Relaxed surfaces of Cu15Si4 (I-43d)

Miller indices refer to the conventional cell with roughly a = 9.7 Å. A slab's termination, or an adsorbate's site, needn't be the most stable one. Unless it was free, the lattice is the bulk crystal's, which may come from another functional.

A (111) slab with OH added as an adsorbate (90 Cu, 1 H, 1 O and 24 Si atoms), relaxed in RPBE with the first 66 atoms held:
116
Lattice="13.9039 0 0 6.952 12.0412 0 0 0 22.31" pbc="T T F"
Cu 4.589 2.13 5.96
Cu 9.765 2.909 5.96
Cu 6.502 7.002 5.96
Cu 7.13 2.569 6.106
Cu 5.612 4.582 6.106
Cu 8.114 4.89 6.106
Cu 8.783 0.514 6.246
Cu 3.006 4.178 6.246
Cu 9.067 7.349 6.246
Si 6.296 0.299 6.387
Si 10.497 5.303 6.387
Si 4.063 6.439 6.387
Cu 15.503 6.182 6.679
Cu 11.506 7.565 6.679
Cu 14.702 10.335 6.679
Cu 13.068 5.544 6.858
Si 13.904 8.027 6.874
Cu 16.473 8.545 6.858
Cu 12.171 9.993 6.858
Cu 14.482 3.325 7.178
Cu 9.543 9.878 7.178
Cu 17.687 10.879 7.178
Cu 3.969 0.063 7.454
Cu 1.375 0.448 7.547
Cu 12.829 0.967 7.547
Cu 11.865 3.405 7.454
Cu 5.022 8.572 7.454
Cu 6.652 10.627 7.547
Si 10.462 1.301 7.75
Si 2.847 2.331 7.75
Si 7.547 8.41 7.75
Cu 5.386 2.051 8.249
Cu 9.435 3.639 8.249
Cu 6.035 6.351 8.249
Cu 7.821 1.505 8.314
Si 6.952 4.014 8.272
Cu 4.345 4.515 8.314
Cu 8.69 6.021 8.314
Cu 11.282 5.92 8.658
Cu 17.04 6.81 8.658
Cu 13.39 11.352 8.658
Cu 14.244 6.609 8.943
Cu 12.505 8.442 8.943
Cu 14.963 9.032 8.943
Cu 15.817 4.525 8.968
Cu 9.914 8.122 8.968
Cu 15.981 11.435 8.968
Si 13.291 4.368 9.274
Si 17.38 9.326 9.274
Si 11.041 10.388 9.274
Cu 14.758 2.298 9.523
Cu 8.515 10.153 9.523
Cu 18.439 11.632 9.523
Si 0 0 9.691
Cu 2.607 0.502 9.733
Cu 12.166 2.007 9.733
Cu 6.083 9.533 9.733
Cu 9.574 1.907 10.077
Cu 3.816 2.796 10.077
Cu 7.466 7.338 10.077
Cu 5.039 0.511 10.387
Cu 6.612 2.595 10.362
Cu 10.942 4.109 10.387
Cu 8.351 4.429 10.362
Cu 5.893 5.018 10.362
Cu 4.875 7.421 10.387
Si 7.558 0.351 10.811
Si 3.476 5.315 10.822
Si 9.817 6.373 10.807
Cu 12.344 6.181 10.909
Cu 16.281 7.567 10.935
Cu 13.074 10.326 10.944
Cu 14.748 5.447 11.097
Cu 11.263 8.558 11.069
Cu 15.695 10.035 11.097
Si 13.9 8.039 11.204
Cu 18.26 10.016 11.447
Cu 13.436 3.258 11.454
Cu 10.008 10.78 11.48
Cu 12.502 0.487 11.723
Cu 1.096 1.003 11.699
Cu 7.239 10.606 11.742
Cu 9.825 0.138 11.884
Cu 2.162 3.458 11.914
Cu 8.882 8.493 11.933
Si 3.59 1.421 12.289
Si 10.89 2.415 12.31
Cu 4.636 3.628 12.348
Si 6.368 8.259 12.319
Cu 8.452 2.189 12.353
Cu 7.793 6.265 12.363
Si 6.966 4.034 12.512
Cu 6.058 1.513 12.604
Cu 9.54 4.493 12.617
Cu 5.258 6.036 12.607
Cu 11.997 4.596 13.034
Cu 16.325 5.946 13.019
Cu 10.935 6.96 12.961
Cu 17.829 8.102 13.034
Cu 14.474 11.177 13.012
Cu 11.838 11.395 13.12
Cu 13.633 6.568 13.217
Cu 15.317 8.515 13.221
Cu 12.797 9.003 13.219
Si 14.388 4.318 13.507
Si 16.848 10.331 13.497
Si 10.507 9.427 13.6
Cu 9.322 11.823 13.602
Cu 12.889 2.265 13.705
Cu 19.335 10.096 13.703
Si 13.856 0.04 13.892
Cu 11.317 0.272 13.9
Cu 1.442 2.109 13.91
Cu 7.87 9.759 13.969
O 9.637 9.185 15.133
H 9.669 8.258 15.433

A (111) slab with OH added as an adsorbate (90 Cu, 1 H, 1 O and 24 Si atoms), relaxed in RPBE with the first 67 atoms held:
116
Lattice="13.9039 0 0 6.952 12.0412 0 0 0 22.31" pbc="T T F"
Si 0 0 5.893
Cu 11.337 0.246 5.902
Cu 1.497 2.1 5.902
Cu 8.023 9.695 5.902
Cu 12.931 2.229 6.108
Cu 19.412 10.084 6.108
Cu 9.369 11.769 6.108
Si 14.411 4.317 6.293
Si 10.437 9.444 6.293
Si 16.864 10.322 6.293
Cu 13.607 6.575 6.604
Cu 15.311 8.496 6.604
Cu 12.794 9.011 6.604
Cu 11.985 4.592 6.696
Cu 17.838 8.083 6.696
Cu 11.889 11.407 6.696
Cu 16.433 5.897 6.819
Cu 10.794 6.903 6.819
Cu 14.485 11.283 6.819
Cu 6.047 1.542 7.197
Cu 9.545 4.466 7.197
Cu 5.264 6.033 7.197
Si 6.952 4.014 7.317
Si 3.574 1.392 7.498
Cu 8.454 2.16 7.464
Si 10.911 2.4 7.498
Cu 4.595 3.639 7.464
Cu 7.806 6.242 7.464
Si 6.37 8.25 7.498
Cu 9.847 0.118 7.941
Cu 2.131 3.455 7.941
Cu 8.878 8.469 7.941
Cu 12.509 0.469 8.083
Cu 1.104 0.974 8.083
Cu 7.244 10.598 8.083
Cu 13.39 3.324 8.314
Cu 18.234 9.934 8.314
Cu 10.088 10.824 8.314
Cu 14.773 5.519 8.658
Si 13.904 8.027 8.699
Cu 11.297 8.529 8.658
Cu 15.642 10.034 8.658
Cu 12.341 6.139 8.867
Cu 16.321 7.618 8.867
Cu 13.05 10.326 8.867
Si 7.565 0.354 9.117
Si 3.476 5.313 9.117
Si 9.815 6.375 9.117
Cu 5.039 0.511 9.423
Cu 6.612 2.595 9.448
Cu 10.942 4.109 9.423
Cu 8.351 4.429 9.448
Cu 5.893 5.018 9.448
Cu 4.875 7.421 9.423
Cu 9.574 1.907 9.733
Cu 3.816 2.796 9.733
Cu 7.466 7.338 9.733
Si 0 0 10.119
Cu 2.607 0.502 10.077
Cu 12.166 2.007 10.077
Cu 6.083 9.533 10.077
Cu 14.758 2.298 10.286
Cu 8.515 10.153 10.286
Cu 18.439 11.632 10.286
Si 13.291 4.368 10.536
Si 17.38 9.326 10.536
Si 11.041 10.388 10.536
Cu 14.272 6.62 10.819
Cu 12.518 8.445 10.836
Cu 14.973 9.031 10.842
Cu 15.828 4.535 10.927
Cu 9.927 8.08 10.917
Cu 15.968 11.433 10.908
Cu 17.124 6.791 11.149
Cu 13.37 11.413 11.145
Cu 11.174 5.813 11.231
Cu 7.81 1.565 11.438
Cu 4.417 4.468 11.448
Cu 8.552 5.963 11.399
Cu 9.453 3.627 11.545
Cu 5.981 6.38 11.55
Cu 5.38 2.021 11.56
Si 6.957 4.01 11.603
Si 10.473 1.29 12.042
Si 2.861 2.328 12.057
Si 7.565 8.397 12.061
Cu 1.377 0.459 12.271
Cu 12.834 0.973 12.273
Cu 6.676 10.623 12.268
Cu 3.956 0.062 12.378
Cu 11.848 3.42 12.418
Cu 5.052 8.592 12.392
Cu 14.477 3.239 12.647
Cu 9.506 9.907 12.624
Cu 17.748 10.891 12.634
Cu 13.155 5.514 12.835
Si 13.933 8.009 12.907
Cu 16.497 8.582 12.912
Cu 12.135 9.973 12.904
Cu 15.559 6.225 13.133
Cu 11.582 7.505 13.089
Cu 14.648 10.306 13.12
Si 6.279 0.282 13.435
Si 4.106 6.454 13.434
Cu 8.75 0.468 13.49
Cu 3.042 4.202 13.525
Cu 9.168 7.237 13.452
Cu 7.13 2.544 13.707
Cu 5.651 4.589 13.701
Cu 8.222 4.856 13.688
Cu 9.732 2.829 13.814
Cu 6.597 6.97 13.824
Cu 4.593 2.141 13.857
Si 10.656 5.272 13.89
O 11.143 5.132 15.515
H 12.101 5.067 15.655

A (111) slab with OH added as an adsorbate (90 Cu, 1 H, 1 O and 24 Si atoms), relaxed in RPBE with the first 66 atoms held:
116
Lattice="13.9039 0 0 6.952 12.0412 0 0 0 22.31" pbc="T T F"
Cu 4.589 2.13 5.96
Cu 9.765 2.909 5.96
Cu 6.502 7.002 5.96
Cu 7.13 2.569 6.106
Cu 5.612 4.582 6.106
Cu 8.114 4.89 6.106
Cu 8.783 0.514 6.246
Cu 3.006 4.178 6.246
Cu 9.067 7.349 6.246
Si 6.296 0.299 6.387
Si 10.497 5.303 6.387
Si 4.063 6.439 6.387
Cu 15.503 6.182 6.679
Cu 11.506 7.565 6.679
Cu 14.702 10.335 6.679
Cu 13.068 5.544 6.858
Si 13.904 8.027 6.874
Cu 16.473 8.545 6.858
Cu 12.171 9.993 6.858
Cu 14.482 3.325 7.178
Cu 9.543 9.878 7.178
Cu 17.687 10.879 7.178
Cu 3.969 0.063 7.454
Cu 1.375 0.448 7.547
Cu 12.829 0.967 7.547
Cu 11.865 3.405 7.454
Cu 5.022 8.572 7.454
Cu 6.652 10.627 7.547
Si 10.462 1.301 7.75
Si 2.847 2.331 7.75
Si 7.547 8.41 7.75
Cu 5.386 2.051 8.249
Cu 9.435 3.639 8.249
Cu 6.035 6.351 8.249
Cu 7.821 1.505 8.314
Si 6.952 4.014 8.272
Cu 4.345 4.515 8.314
Cu 8.69 6.021 8.314
Cu 11.282 5.92 8.658
Cu 17.04 6.81 8.658
Cu 13.39 11.352 8.658
Cu 14.244 6.609 8.943
Cu 12.505 8.442 8.943
Cu 14.963 9.032 8.943
Cu 15.817 4.525 8.968
Cu 9.914 8.122 8.968
Cu 15.981 11.435 8.968
Si 13.291 4.368 9.274
Si 17.38 9.326 9.274
Si 11.041 10.388 9.274
Cu 14.758 2.298 9.523
Cu 8.515 10.153 9.523
Cu 18.439 11.632 9.523
Si 0 0 9.691
Cu 2.607 0.502 9.733
Cu 12.166 2.007 9.733
Cu 6.083 9.533 9.733
Cu 9.574 1.907 10.077
Cu 3.816 2.796 10.077
Cu 7.466 7.338 10.077
Cu 5.039 0.511 10.387
Cu 6.612 2.595 10.362
Cu 10.942 4.109 10.387
Cu 8.351 4.429 10.362
Cu 5.893 5.018 10.362
Cu 4.875 7.421 10.387
Si 7.565 0.353 10.803
Si 3.461 5.32 10.779
Si 9.829 6.372 10.79
Cu 12.328 6.19 10.927
Cu 13.12 10.326 10.945
Cu 16.312 7.547 11.017
Cu 14.772 5.47 11.122
Cu 11.283 8.591 11.092
Cu 15.713 10.029 11.082
Si 13.914 8.025 11.196
Cu 13.443 3.266 11.446
Cu 18.253 9.914 11.477
Cu 10.03 10.834 11.452
Cu 12.523 0.471 11.721
Cu 1.127 0.976 11.724
Cu 7.258 10.611 11.715
Cu 8.891 8.507 11.833
Cu 9.872 0.112 11.859
Cu 2.16 3.448 11.911
Si 6.42 8.276 12.249
Si 3.592 1.407 12.331
Si 10.906 2.393 12.294
Cu 4.668 3.622 12.272
Cu 8.467 2.139 12.365
Cu 7.894 6.276 12.362
Si 7.012 4.024 12.498
Cu 6.067 1.526 12.619
Cu 9.537 4.438 12.615
Cu 5.468 6 12.729
Cu 11.971 4.581 13.024
Cu 10.838 6.965 12.995
Cu 14.506 11.22 13.006
Cu 11.881 11.401 13.061
Cu 16.078 5.846 13.231
Cu 13.566 6.572 13.215
Cu 17.836 8.168 13.236
Cu 15.243 8.602 13.206
Cu 12.74 8.995 13.222
Si 14.32 4.264 13.527
Si 10.424 9.468 13.506
Si 16.87 10.35 13.515
Cu 12.902 2.228 13.69
Cu 19.445 10.1 13.681
Cu 9.386 11.776 13.7
Si 0.009 0.008 13.911
Cu 11.349 0.242 13.898
Cu 1.466 2.08 13.923
Cu 8.033 9.703 13.897
O 3.933 6.322 14.111
H 4.076 6.31 15.071

A (111) slab (90 Cu and 24 Si atoms), relaxed in RPBE with the first 67 atoms held:
114
Lattice="13.9039 0 0 6.952 12.0412 0 0 0 22.31" pbc="T T F"
Si 0 0 5.893
Cu 11.337 0.246 5.902
Cu 1.497 2.1 5.902
Cu 8.023 9.695 5.902
Cu 12.931 2.229 6.108
Cu 19.412 10.084 6.108
Cu 9.369 11.769 6.108
Si 14.411 4.317 6.293
Si 10.437 9.444 6.293
Si 16.864 10.322 6.293
Cu 13.607 6.575 6.604
Cu 15.311 8.496 6.604
Cu 12.794 9.011 6.604
Cu 11.985 4.592 6.696
Cu 17.838 8.083 6.696
Cu 11.889 11.407 6.696
Cu 16.433 5.897 6.819
Cu 10.794 6.903 6.819
Cu 14.485 11.283 6.819
Cu 6.047 1.542 7.197
Cu 9.545 4.466 7.197
Cu 5.264 6.033 7.197
Si 6.952 4.014 7.317
Si 3.574 1.392 7.498
Cu 8.454 2.16 7.464
Si 10.911 2.4 7.498
Cu 4.595 3.639 7.464
Cu 7.806 6.242 7.464
Si 6.37 8.25 7.498
Cu 9.847 0.118 7.941
Cu 2.131 3.455 7.941
Cu 8.878 8.469 7.941
Cu 12.509 0.469 8.083
Cu 1.104 0.974 8.083
Cu 7.244 10.598 8.083
Cu 13.39 3.324 8.314
Cu 18.234 9.934 8.314
Cu 10.088 10.824 8.314
Cu 14.773 5.519 8.658
Si 13.904 8.027 8.699
Cu 11.297 8.529 8.658
Cu 15.642 10.034 8.658
Cu 12.341 6.139 8.867
Cu 16.321 7.618 8.867
Cu 13.05 10.326 8.867
Si 7.565 0.354 9.117
Si 3.476 5.313 9.117
Si 9.815 6.375 9.117
Cu 5.039 0.511 9.423
Cu 6.612 2.595 9.448
Cu 10.942 4.109 9.423
Cu 8.351 4.429 9.448
Cu 5.893 5.018 9.448
Cu 4.875 7.421 9.423
Cu 9.574 1.907 9.733
Cu 3.816 2.796 9.733
Cu 7.466 7.338 9.733
Si 0 0 10.119
Cu 2.607 0.502 10.077
Cu 12.166 2.007 10.077
Cu 6.083 9.533 10.077
Cu 14.758 2.298 10.286
Cu 8.515 10.153 10.286
Cu 18.439 11.632 10.286
Si 13.291 4.368 10.536
Si 17.38 9.326 10.536
Si 11.041 10.388 10.536
Cu 14.229 6.607 10.844
Cu 12.512 8.457 10.845
Cu 14.972 9.018 10.843
Cu 15.829 4.539 10.908
Cu 9.92 8.103 10.909
Cu 15.962 11.438 10.906
Cu 11.235 5.865 11.148
Cu 17.108 6.797 11.146
Cu 13.367 11.416 11.146
Cu 7.812 1.579 11.441
Cu 4.414 4.484 11.443
Cu 8.625 5.974 11.444
Cu 5.374 2.026 11.559
Cu 9.461 3.639 11.559
Si 6.951 4.014 11.594
Cu 6.017 6.375 11.557
Si 10.464 1.305 12.059
Si 2.852 2.327 12.06
Si 7.542 8.409 12.059
Cu 1.373 0.453 12.267
Cu 12.827 0.963 12.267
Cu 6.659 10.627 12.267
Cu 3.953 0.062 12.376
Cu 11.875 3.392 12.374
Cu 5.031 8.589 12.378
Cu 14.479 3.28 12.639
Cu 9.51 9.904 12.637
Cu 17.723 10.896 12.638
Cu 13.091 5.524 12.922
Si 13.905 8.027 12.915
Cu 16.479 8.57 12.922
Cu 12.147 9.985 12.924
Cu 15.518 6.219 13.116
Cu 11.535 7.534 13.116
Cu 14.665 10.327 13.114
Si 6.281 0.295 13.43
Si 10.509 5.29 13.431
Si 4.07 6.455 13.431
Cu 8.751 0.509 13.509
Cu 3.019 4.208 13.51
Cu 9.088 7.323 13.508
Cu 7.12 2.561 13.706
Cu 5.613 4.596 13.707
Cu 8.13 4.883 13.712
Cu 6.522 7.002 13.85
Cu 4.581 2.143 13.853
Cu 9.761 2.893 13.853
